Relaxed structures from a DFT study of these cases:
- an O vacancy with added 2 F near the interface of amorphous Al2O3 on amorphous InGaZnO4
- an O vacancy near the interface of amorphous Al2O3 on amorphous InGaZnO4

They can include metastable forms and reference structures, such as a clean host or a free molecule. Learned potentials proposed many of the starting structures, and made any amorphous part.

A periodic cell (Al52F2Ga20In20O157Zn20), relaxed in r2SCAN:
271
Lattice="11 0 0 0 11 0 0 0 25.6374" pbc="T T T"
O 7.539 9.495 0.244
O 0.249 9.921 0.237
Ga 8.292 3.828 0.372
In 2.568 3.976 0.498
Zn 6.917 0.279 0.667
Zn 3.473 0.585 0.714
O 5.684 7.208 0.681
Ga 5.668 5.325 1.103
In 3.55 7.538 1.073
O 1.365 7.737 1.13
In 9.383 9.103 1.058
O 5.786 3.261 1.195
O 8.937 5.401 1.162
In 10.93 6.164 1.189
O 3.812 5.418 1.323
O 9.098 2.719 1.634
O 3.315 9.832 1.594
O 0.383 0.975 1.742
O 3.026 2.235 1.667
Zn 0.006 2.905 1.656
Zn 1.436 9.649 1.841
O 0.918 4.501 2.195
O 5.821 0.301 2.371
O 8.786 10.619 2.47
Ga 5.795 2.135 2.581
O 9.643 7.588 2.559
O 6.367 5.57 2.89
Zn 8.441 5.862 3.023
Ga 10.357 0.313 3.103
O 4.271 7.72 3.086
Ga 2.834 2.047 3.466
Zn 8.855 2.895 3.533
O 0.403 9.752 3.517
In 4.263 9.894 3.484
O 1.037 6.734 3.728
O 7.156 2.112 3.831
O 4.587 2.695 3.903
Zn 4.971 4.704 3.998
Ga 1.317 4.889 3.993
Ga 10.732 8.013 3.995
In 7.365 10.93 4.126
O 2.906 0.377 4.171
O 9.367 4.561 4.292
Zn 2.862 7.132 4.279
In 6.013 7.332 4.285
O 1.609 3.022 4.377
O 10.097 1.474 4.503
O 6.015 9.393 4.462
O 3.188 5.199 4.585
O 7.919 6.889 4.985
O 2.948 8.844 5.141
Zn 1.604 10.211 5.056
Ga 5.713 2.429 5.51
O 6.165 4.239 5.548
O 8.754 10.064 5.475
Zn 0.111 2.963 5.679
O 10.641 8.139 5.798
O 6.581 0.895 5.942
O 0.84 4.919 5.926
In 8.273 4.986 5.984
O 5.05 6.828 6.119
In 2.781 4.065 6.409
In 9.756 0.542 6.494
O 4.137 2.346 6.595
In 8.643 8.238 6.585
O 0.811 10.751 6.746
Zn 0.267 6.542 6.757
In 3.872 8.295 6.94
O 9.717 2.626 7.043
Zn 2.741 0.935 7.104
O 1.492 2.528 7.187
O 4.139 10.397 7.314
Zn 5.649 5.391 7.357
O 9.377 6.311 7.396
O 1.727 7.678 7.623
In 6.344 10.822 7.669
O 7.425 4.416 7.807
O 7.024 8.809 7.791
Ga 0.796 9.29 7.907
O 4.001 4.52 8.054
O 8.428 0.402 8.153
In 8.085 2.545 8.529
O 6.07 1.873 8.645
Ga 4.407 2.709 8.557
O 10.113 9.052 8.67
In 0.236 3.052 8.805
Zn 8.517 5.519 9.04
O 4.191 8.313 9.044
O 3.324 1.167 9.109
O 5.948 6.114 9.239
Ga 3.866 10.207 9.225
O 1.948 9.763 9.346
O 10.925 1.13 9.567
Zn 2.247 7.585 9.581
O 9.435 3.815 9.657
In 6.311 8.144 9.655
O 5.689 10.381 9.811
O 1.684 3.918 10.002
In 9.352 10.908 10.01
Zn 1.639 0.525 10.087
O 8.32 7.069 10.242
Ga 9.989 7.907 10.188
Ga 4.694 5.279 10.279
O 4.538 3.414 10.381
O 0.489 6.919 10.405
Zn 6.104 1.256 10.549
O 8.056 1.499 10.582
O 3.212 6.385 10.74
Ga 2.874 3.019 11.177
O 9.759 9.371 11.353
In 1.188 5.314 11.617
O 2.184 1.407 11.665
In 9.207 2.824 11.715
O 3.411 9.325 11.775
Ga 4.249 7.483 11.937
O 5.921 8.461 11.936
O 5.456 5.904 11.975
Zn 7.552 6.263 11.974
O 5.206 1.208 12.221
O 10.997 3.603 12.269
O 8.162 4.519 12.386
Zn 5.016 10.305 12.363
O 2.82 4.224 12.544
O 10.1 1.024 12.755
Ga 0.922 1.275 12.976
O 8.334 7.74 13.225
Ga 9.812 8.957 13.173
Ga 2.297 9.066 13.256
Zn 4.362 4.896 13.378
O 0.556 8.25 13.42
O 3.271 7.317 13.465
Ga 5.928 2.037 13.653
O 7.78 2.159 13.736
O 0.536 5.59 13.652
Ga 6.717 8.419 13.743
O 1.567 10.739 13.785
O 5.888 3.849 13.998
Al 7.787 4.028 14.036
O 6.281 10.174 14.022
Al 0.086 3.946 14.062
O 1.008 2.455 14.341
Al 0.634 6.966 14.665
O 9.535 9.911 14.706
In 9.308 1.04 14.784
O 9.463 3.711 14.838
O 7.524 5.554 14.994
O 3.167 9.233 15.033
O 5.742 7.566 15.167
O 5.314 1.424 15.325
O 4.14 5.671 15.313
Al 3.661 7.494 15.285
Al 1.994 10.462 15.491
Al 6.19 10.908 15.623
Al 5.859 5.614 15.732
O 1.998 6.749 15.717
O 10.228 7.219 15.675
O 3.102 3.369 15.836
Al 1.448 2.473 16.074
O 0.704 4.22 16.088
Al 2.485 5.024 16.062
Al 8.641 6.485 16.068
O 7.802 0.331 16.211
Al 9.891 8.946 16.226
O 2.34 0.958 16.278
O 0.627 9.635 16.271
Al 4.641 2.735 16.375
O 8.164 8.225 16.364
O 10.582 1.829 16.497
Al 9.841 3.534 16.662
O 5.781 4.057 16.712
O 5.539 9.74 16.748
Al 6.468 8.151 16.861
O 8.087 2.795 17.249
O 8.961 5.103 17.175
O 6.684 6.3 17.294
O 3.966 7.671 17.25
Al 7.289 4.323 17.591
Al 7.875 1.141 17.775
O 2.556 5.178 17.841
O 2.82 10.213 17.819
O 4.42 1.937 17.926
Al 4.264 9.289 17.884
Al 1.133 9.541 17.966
Al 2.809 1.081 18.098
O 1.59 2.491 18.059
O 10.231 8.987 18.203
Al 2.788 6.845 18.312
O 10.371 3.491 18.487
Al 10.902 1.757 18.591
Al 1.173 4.274 18.608
O 1.44 7.931 18.554
O 6.474 8.348 18.65
O 6.513 0.473 18.704
O 9.307 0.845 18.727
O 0.137 5.727 18.827
O 0.637 0.007 18.876
Al 7.187 6.731 19.116
Al 9.469 5.039 19.167
O 8.943 6.833 19.232
Al 10.717 7.406 19.162
O 7.459 4.743 19.309
Al 9.779 10.296 19.385
Al 5.173 1.504 19.532
F 8.223 9.594 19.642
O 4.556 9.363 19.68
Al 6.427 9.915 19.744
O 3.357 0.925 19.874
O 3.524 6.72 19.917
O 1.862 4.247 20.333
O 0.482 1.877 20.404
O 6.005 6.387 20.419
O 6.07 2.774 20.494
Al 0.933 0.159 20.728
Al 4.91 7.785 20.699
Al 6.183 4.603 20.824
O 5.539 0.329 20.931
O 9.764 4.741 20.91
O 0.113 7.501 20.906
O 2.087 9.782 20.886
Al 2.968 5.474 21.034
O 10.391 10.283 21.028
Al 3.78 10.514 20.964
F 7.996 0.25 21.241
O 6.442 8.895 21.325
Al 1.261 3.004 21.46
O 4.377 4.545 21.618
Al 1.653 8.191 21.739
Al 0.038 5.831 21.754
Al 6.693 1.599 21.88
O 3.705 8.249 21.985
O 1.823 6.31 22.105
O 7.206 4.889 22.329
Al 7.574 9.835 22.278
O 8.287 2.455 22.393
Al 8.901 4.252 22.414
O 0.921 0.472 22.528
O 2.646 2.466 22.504
O 0.374 3.972 22.631
O 3.801 10.95 22.794
Al 4.137 3.347 22.909
Al 10.563 10.248 22.851
O 9.777 6.006 23.039
O 9.03 9.153 23.018
O 5.618 2.414 23.142
O 0.723 8.849 23.247
O 6.852 0.116 23.268
Al 2.396 0.867 23.307
O 5.006 6.417 23.631
Al 4.116 7.878 23.637
Al 6.573 5.769 23.732
Al 9.249 7.505 23.752
Al 5.219 10.839 23.854
Al 8.739 1.842 23.987
O 9.979 0.582 24.23
O 7.556 7.2 24.195
O 9.334 3.639 24.318
O 5.292 9.109 24.281
Al 0.122 3.962 24.35
O 4.037 3.496 24.677
O 2.782 8.033 24.743
O 2.104 0.53 24.967
Al 5.693 2.672 25.035
Al 1.007 8.4 25.001
O 6.691 4.646 25.14
O 0.993 5.192 25.222
O 10.234 7.678 25.224
Al 6.527 8.239 25.219
O 5.124 0.859 25.306
O 7.485 2.006 25.251
O 0.61 2.6 25.357
Al 0.409 0.758 25.516

A periodic cell (Al52F2Ga20In20O157Zn20), relaxed in r2SCAN:
271
Lattice="11 0 0 0 11 0 0 0 25.6374" pbc="T T T"
O 7.581 9.458 0.273
O 0.296 9.902 0.274
Ga 8.278 3.756 0.375
In 2.579 3.906 0.505
Zn 6.892 0.226 0.618
Zn 3.608 0.487 0.667
O 5.703 7.176 0.656
Ga 5.701 5.287 1.09
O 8.987 5.322 1.138
In 3.586 7.486 1.098
O 1.41 7.689 1.132
In 9.424 9.078 1.112
O 5.88 3.194 1.176
In 10.969 6.116 1.153
O 3.846 5.358 1.316
O 3.122 2.158 1.627
O 9.062 2.639 1.645
O 3.364 9.751 1.572
Zn 10.963 2.873 1.691
O 0.419 0.955 1.8
Zn 1.495 9.605 1.865
O 5.734 0.261 2.237
O 0.947 4.449 2.172
Ga 5.806 2.059 2.564
O 9.697 7.51 2.563
O 8.86 10.529 2.59
O 6.421 5.532 2.874
Zn 8.486 5.785 2.998
O 4.357 7.677 3.102
Ga 10.432 0.268 3.182
Ga 2.878 1.981 3.424
In 4.355 9.861 3.445
O 0.467 9.686 3.532
Zn 8.844 2.803 3.558
O 1.136 6.69 3.709
O 7.158 1.972 3.828
O 4.626 2.646 3.893
Zn 5.041 4.654 3.996
Ga 1.384 4.842 3.96
Ga 10.803 7.931 3.99
O 2.96 0.31 4.127
O 1.658 2.962 4.34
O 9.354 4.486 4.279
Zn 2.95 7.088 4.312
In 6.096 7.31 4.309
In 7.513 10.883 4.28
O 6.116 9.383 4.423
O 10.104 1.419 4.575
O 3.247 5.145 4.564
O 7.981 6.872 5.039
Zn 1.687 10.141 5.047
O 3.05 8.803 5.159
Ga 5.738 2.358 5.514
O 6.215 4.163 5.542
Zn 0.116 2.893 5.64
O 8.848 10.066 5.686
O 10.72 8.063 5.786
O 0.859 4.85 5.87
O 6.665 0.882 6.035
In 8.302 4.954 5.99
O 5.104 6.78 6.123
In 2.801 3.986 6.35
O 4.142 2.272 6.567
Zn 0.335 6.469 6.744
In 8.754 8.198 6.694
O 0.926 10.694 6.75
In 9.862 0.5 6.762
In 3.957 8.257 6.97
Zn 2.757 0.867 7.098
O 9.72 2.619 7.082
O 1.496 2.491 7.168
Zn 5.66 5.348 7.378
O 9.452 6.22 7.404
O 4.208 10.352 7.359
O 1.819 7.591 7.614
O 7.431 4.422 7.826
O 7.038 8.764 7.821
In 6.411 10.796 7.761
Ga 0.864 9.195 7.868
O 3.991 4.471 8.01
O 8.448 0.388 8.374
In 8.062 2.55 8.548
Ga 4.381 2.685 8.532
O 10.159 8.885 8.504
O 6.043 1.875 8.648
In 0.243 3.068 8.769
Zn 8.534 5.523 9.046
O 3.323 1.145 9.094
O 4.221 8.274 9.09
O 5.942 6.078 9.277
O 1.961 9.716 9.34
Ga 3.878 10.164 9.258
O 10.933 1.065 9.355
Zn 2.259 7.533 9.585
O 9.464 3.839 9.673
In 6.33 8.119 9.681
O 5.677 10.385 9.894
Zn 1.629 0.519 10
O 1.629 3.95 10.03
Ga 9.992 7.932 10.112
O 8.324 7.072 10.245
Ga 4.705 5.267 10.335
In 9.37 0.173 10.377
O 4.501 3.405 10.389
O 0.484 6.937 10.431
Zn 6.008 1.341 10.558
O 7.933 1.711 10.639
O 3.201 6.354 10.781
Ga 2.832 3.05 11.175
O 9.746 9.361 11.303
O 2.136 1.425 11.6
In 9.161 3.006 11.706
In 1.154 5.34 11.662
O 3.408 9.334 11.762
O 5.428 5.89 12.033
Zn 7.538 6.362 12.019
Ga 4.231 7.479 11.966
O 5.915 8.44 11.989
O 5.182 1.198 12.261
Zn 5.047 10.292 12.307
O 10.051 0.979 12.385
O 0.01 3.565 12.353
O 8.143 4.627 12.459
O 2.763 4.197 12.605
Ga 0.826 1.307 12.85
Ga 9.79 8.984 13.13
Ga 2.26 9.098 13.225
O 8.308 7.81 13.254
Zn 4.359 4.83 13.4
O 0.514 8.288 13.447
O 3.2 7.375 13.463
O 0.378 5.636 13.646
Ga 5.981 1.965 13.679
O 7.835 2.182 13.715
O 1.498 10.774 13.704
Ga 6.689 8.462 13.825
O 5.873 3.778 14.035
Al 0.008 3.976 14.145
Al 7.727 4.083 14.084
O 6.28 10.226 14.08
O 0.594 2.238 14.409
O 9.516 10.029 14.62
Al 0.554 6.996 14.685
In 9.361 1.134 14.777
O 9.369 3.746 14.923
O 7.47 5.639 14.984
O 3.069 9.282 15.068
O 5.647 7.634 15.169
O 4.103 5.704 15.275
Al 3.615 7.539 15.264
O 5.366 1.448 15.386
Al 1.882 10.529 15.423
O 3.076 3.368 15.737
O 1.949 6.768 15.703
O 10.162 7.314 15.717
Al 6.225 10.922 15.701
Al 5.818 5.783 15.754
O 0.729 4.238 15.922
Al 2.473 5.036 16.003
Al 1.375 2.501 16.055
Al 8.546 6.58 16.118
O 7.846 0.409 16.248
O 2.276 1.004 16.228
Al 9.8 9.067 16.174
Al 4.668 2.848 16.311
O 8.103 8.373 16.304
O 0.499 9.779 16.278
O 10.467 1.889 16.637
Al 9.665 3.555 16.74
O 5.732 4.213 16.747
O 5.545 9.749 16.85
Al 6.537 8.226 17.083
O 8.939 5.187 17.2
O 6.701 6.431 17.245
O 3.906 7.706 17.256
O 7.97 2.945 17.373
Al 7.202 4.565 17.696
Al 7.839 1.256 17.796
O 2.53 5.178 17.791
Al 4.112 9.356 17.796
O 2.716 10.328 17.824
O 4.387 2.065 17.868
Al 2.803 1.186 18.04
O 1.553 2.54 18.032
Al 1.029 9.673 17.957
Al 2.689 6.864 18.265
O 10.09 9.122 18.288
O 1.38 8.035 18.434
O 10.368 3.583 18.502
O 6.457 0.553 18.644
Al 10.845 1.818 18.613
Al 1.199 4.293 18.662
O 6.819 8.547 18.846
O 0.525 0.064 18.93
O 9.201 0.947 18.852
O 0.241 5.796 18.893
Al 9.508 5.132 19.131
O 9.07 6.904 19.121
Al 10.76 7.503 19.119
O 7.493 4.934 19.419
Al 5.156 1.641 19.455
Al 9.715 10.406 19.492
O 4.489 9.401 19.579
Al 7.447 7.065 19.732
O 3.371 1.023 19.814
Al 6.268 10.049 19.786
O 3.406 6.749 19.891
O 0.459 1.914 20.406
O 6.066 2.883 20.441
O 1.886 4.199 20.357
F 8.027 10.202 20.434
O 5.919 6.485 20.487
Al 4.75 7.825 20.707
Al 0.89 0.204 20.772
O 5.564 0.468 20.842
Al 6.203 4.697 20.836
O 9.794 4.871 20.88
O 0.129 7.675 20.868
O 2.083 9.85 20.859
Al 3.75 10.618 20.883
Al 2.922 5.483 21.039
O 10.331 10.382 21.128
F 8.118 7.775 21.3
O 6.032 9.018 21.395
Al 1.226 2.999 21.504
O 4.36 4.593 21.635
Al 10.958 6.037 21.664
Al 6.656 1.707 21.829
Al 1.669 8.25 21.768
O 3.551 8.162 22.025
O 1.712 6.271 22.072
Al 7.604 9.403 22.143
O 8.339 2.352 22.28
O 7.295 4.859 22.321
Al 9.055 4.194 22.39
O 2.637 2.504 22.545
O 0.962 0.491 22.554
O 0.119 3.719 22.644
O 3.855 10.97 22.705
O 7.011 0.043 22.89
Al 4.138 3.386 22.919
Al 10.567 10.274 22.944
O 5.63 2.434 23.101
O 9.858 6.018 23.066
O 9.073 9.161 23.148
Al 2.453 0.866 23.321
O 0.762 8.873 23.28
O 5.074 6.412 23.606
Al 4.158 7.859 23.641
Al 5.375 10.795 23.641
Al 6.638 5.74 23.722
Al 9.301 7.493 23.804
Al 8.755 1.776 23.926
O 7.603 7.176 24.206
O 5.39 9.095 24.201
O 10.028 0.572 24.261
O 9.291 3.576 24.329
Al 0.092 3.883 24.372
O 4.073 3.46 24.688
O 2.84 8.019 24.762
O 2.159 0.51 24.977
Al 5.721 2.622 25.01
Al 1.061 8.389 25.027
O 5.194 0.779 25.132
O 6.708 4.614 25.127
O 7.49 1.916 25.174
O 1.019 5.122 25.178
Al 6.566 8.216 25.219
O 10.287 7.659 25.267
O 0.622 2.565 25.413
Al 0.469 0.735 25.567

A periodic cell (Al52F2Ga20In20O157Zn20), relaxed in r2SCAN:
271
Lattice="11 0 0 0 11 0 0 0 25.6374" pbc="T T T"
O 0.297 9.935 0.243
Ga 8.305 3.774 0.32
O 7.576 9.481 0.253
In 2.582 3.949 0.484
O 5.715 7.186 0.634
Zn 6.939 0.257 0.664
Zn 3.578 0.543 0.674
Ga 5.701 5.303 1.078
O 8.983 5.344 1.104
In 3.595 7.518 1.073
O 1.417 7.734 1.138
In 9.426 9.105 1.063
O 5.862 3.231 1.168
In 10.97 6.158 1.187
O 3.847 5.39 1.305
O 3.106 2.208 1.634
O 9.086 2.675 1.609
O 3.365 9.811 1.578
Zn 10.986 2.913 1.651
O 0.42 0.992 1.756
Zn 1.488 9.652 1.847
O 0.945 4.479 2.184
O 5.825 0.292 2.334
O 9.656 7.554 2.546
O 8.82 10.606 2.481
Ga 5.811 2.121 2.572
O 6.401 5.558 2.866
Zn 8.457 5.822 2.965
Ga 10.391 0.311 3.106
O 4.315 7.699 3.084
Ga 2.852 2.028 3.428
Zn 8.858 2.878 3.516
O 0.421 9.733 3.501
In 4.297 9.882 3.473
O 1.062 6.721 3.703
O 7.172 2.079 3.821
O 4.605 2.683 3.889
Zn 4.999 4.695 3.982
Ga 1.349 4.876 3.975
Ga 10.747 7.989 3.982
O 2.917 0.354 4.127
In 7.4 10.922 4.141
O 9.353 4.553 4.265
Zn 2.886 7.123 4.264
In 6.044 7.324 4.302
O 1.644 3.004 4.364
O 6.048 9.389 4.448
O 10.112 1.472 4.503
O 3.213 5.191 4.564
O 7.937 6.897 5.014
Zn 1.629 10.196 5.037
O 2.976 8.834 5.125
Ga 5.707 2.414 5.51
O 6.174 4.22 5.536
O 8.778 10.067 5.504
Zn 0.117 2.956 5.662
O 10.662 8.122 5.782
O 6.584 0.886 5.944
O 0.847 4.905 5.89
In 8.275 4.986 5.973
O 5.062 6.821 6.127
In 2.787 4.038 6.377
In 9.776 0.548 6.519
O 4.127 2.318 6.584
In 8.677 8.241 6.618
Zn 0.286 6.525 6.741
O 0.838 10.746 6.726
In 3.875 8.284 6.941
O 9.707 2.635 7.034
Zn 2.718 0.927 7.109
O 1.478 2.528 7.179
O 4.134 10.39 7.311
Zn 5.639 5.387 7.38
O 9.406 6.289 7.397
O 1.745 7.668 7.606
In 6.342 10.817 7.675
O 7.417 4.434 7.803
O 7.024 8.805 7.802
Ga 0.805 9.279 7.881
O 3.984 4.503 8.027
O 8.421 0.41 8.165
In 8.066 2.554 8.518
O 6.054 1.878 8.64
Ga 4.387 2.71 8.554
O 10.102 9.021 8.586
In 0.231 3.045 8.806
Zn 8.529 5.509 9.035
O 3.306 1.163 9.115
O 4.18 8.316 9.052
Ga 3.855 10.211 9.216
O 5.91 6.102 9.271
O 1.935 9.752 9.339
O 10.933 1.093 9.498
Zn 2.238 7.586 9.578
O 9.425 3.804 9.655
In 6.29 8.138 9.659
O 5.673 10.39 9.815
O 1.683 3.882 10.016
In 9.334 10.948 10.029
Zn 1.625 0.507 10.108
Ga 9.978 7.89 10.107
O 8.306 7.064 10.222
Ga 4.68 5.274 10.341
O 4.523 3.408 10.381
O 0.472 6.904 10.369
Zn 6.077 1.272 10.55
O 8.03 1.522 10.589
O 3.186 6.394 10.762
Ga 2.871 2.99 11.203
O 9.764 9.357 11.277
In 1.191 5.307 11.602
O 2.159 1.381 11.696
In 9.164 2.852 11.735
O 3.365 9.347 11.814
O 5.883 8.477 11.943
O 5.426 5.918 12.015
Zn 7.516 6.279 11.968
Ga 4.212 7.498 11.963
O 5.18 1.22 12.227
O 10.947 3.652 12.26
O 8.109 4.541 12.408
Zn 4.982 10.32 12.36
O 2.835 4.224 12.541
O 10.092 1.038 12.721
Ga 0.911 1.241 13.027
Ga 9.792 8.927 13.076
O 8.29 7.757 13.193
Ga 2.277 9.103 13.316
Zn 4.35 4.896 13.442
O 0.534 8.255 13.414
O 3.258 7.346 13.502
O 0.571 5.59 13.64
Ga 5.907 2.03 13.67
O 7.762 2.169 13.739
Ga 6.678 8.439 13.754
O 1.511 10.731 13.903
O 5.861 3.827 14.021
O 6.222 10.195 14.039
Al 0.045 3.971 14.054
Al 7.728 4.061 14.063
O 0.958 2.479 14.337
Al 0.636 6.96 14.646
O 9.492 9.93 14.564
In 9.285 1.057 14.762
O 9.417 3.757 14.837
O 7.458 5.592 15.045
O 3.108 9.227 15.103
O 5.742 7.634 15.22
Al 3.648 7.504 15.314
O 5.304 1.462 15.372
O 4.145 5.701 15.351
O 10.2 7.209 15.619
Al 1.934 10.43 15.648
Al 6.153 10.934 15.641
O 1.976 6.761 15.729
O 3.069 3.4 15.811
Al 5.84 5.739 15.869
Al 9.841 8.965 16.019
Al 1.404 2.509 16.075
O 0.654 4.244 16.081
Al 2.452 5.043 16.075
Al 8.627 6.484 16.092
O 7.798 0.27 16.197
O 2.247 0.992 16.299
O 8.207 8.268 16.349
Al 4.598 2.783 16.41
O 0.457 9.655 16.375
O 10.511 1.829 16.479
Al 9.811 3.532 16.66
O 5.754 4.131 16.802
O 5.508 9.767 16.789
Al 6.55 8.29 16.94
O 8.891 5.074 17.171
O 8.055 2.724 17.262
O 3.966 7.654 17.281
O 6.657 6.49 17.388
Al 7.288 4.233 17.66
O 2.701 10.16 17.686
Al 7.888 1.063 17.774
O 2.548 5.185 17.849
Al 4.154 9.308 17.811
O 4.271 1.966 17.929
O 1.516 2.563 18.049
Al 2.605 1.05 18.142
Al 0.972 9.566 18.096
Al 2.763 6.849 18.331
O 10.275 3.457 18.5
O 1.404 7.917 18.542
O 6.433 0.532 18.648
Al 10.83 1.728 18.633
Al 1.188 4.264 18.642
O 10.238 9.051 18.601
O 6.856 8.639 18.732
O 0.863 0.2 18.837
O 9.291 0.64 18.758
O 0.153 5.686 18.882
Al 7.261 6.869 19.142
Al 9.474 5.002 19.197
O 8.995 6.767 19.176
Al 10.735 7.384 19.244
O 7.463 4.726 19.342
Al 5.07 1.557 19.479
O 4.516 9.348 19.597
Al 9.405 10.108 19.744
Al 6.264 10.046 19.797
O 3.289 0.901 19.879
O 3.506 6.727 19.939
O 1.912 4.229 20.347
O 0.421 1.933 20.445
O 6.022 6.463 20.363
O 5.999 2.813 20.452
F 7.852 10.819 20.628
Al 0.915 0.215 20.724
Al 4.86 7.797 20.724
F 8.623 8.736 20.711
Al 6.187 4.653 20.776
O 2.015 9.763 20.849
O 5.475 0.395 20.877
O 9.777 4.729 20.946
O 0.137 7.454 20.979
Al 3.705 10.488 20.951
Al 2.975 5.474 21.057
O 10.352 10.465 21.153
O 6.217 8.939 21.368
Al 1.302 2.995 21.476
O 4.414 4.587 21.623
Al 6.613 1.66 21.812
Al 0.076 5.787 21.817
Al 1.658 8.177 21.773
O 3.639 8.285 21.987
Al 7.692 9.577 22.111
O 1.859 6.29 22.158
O 8.277 2.363 22.262
O 7.206 4.874 22.3
Al 8.883 4.203 22.391
O 1.012 0.488 22.541
O 2.709 2.47 22.496
O 0.453 3.99 22.64
O 3.854 10.927 22.77
Al 4.167 3.379 22.904
Al 10.621 10.281 22.934
O 7.004 0.088 22.976
O 5.626 2.398 23.121
O 9.819 5.971 23.101
O 9.085 9.158 23.158
Al 2.481 0.876 23.318
O 0.773 8.864 23.281
O 5.048 6.463 23.559
Al 4.155 7.924 23.622
Al 6.596 5.773 23.707
Al 5.37 10.829 23.711
Al 9.312 7.486 23.797
Al 8.728 1.758 23.884
O 10.033 0.591 24.225
O 9.33 3.571 24.215
O 7.598 7.184 24.178
O 5.383 9.125 24.228
Al 0.116 3.972 24.338
O 4.079 3.491 24.673
O 2.844 8.055 24.757
O 2.159 0.565 24.979
Al 5.726 2.647 25.014
Al 1.064 8.405 25.023
O 6.708 4.625 25.096
O 5.213 0.81 25.209
O 7.513 1.967 25.178
O 1.013 5.186 25.218
Al 6.575 8.234 25.196
O 10.293 7.669 25.265
O 0.615 2.619 25.363
Al 0.462 0.779 25.528
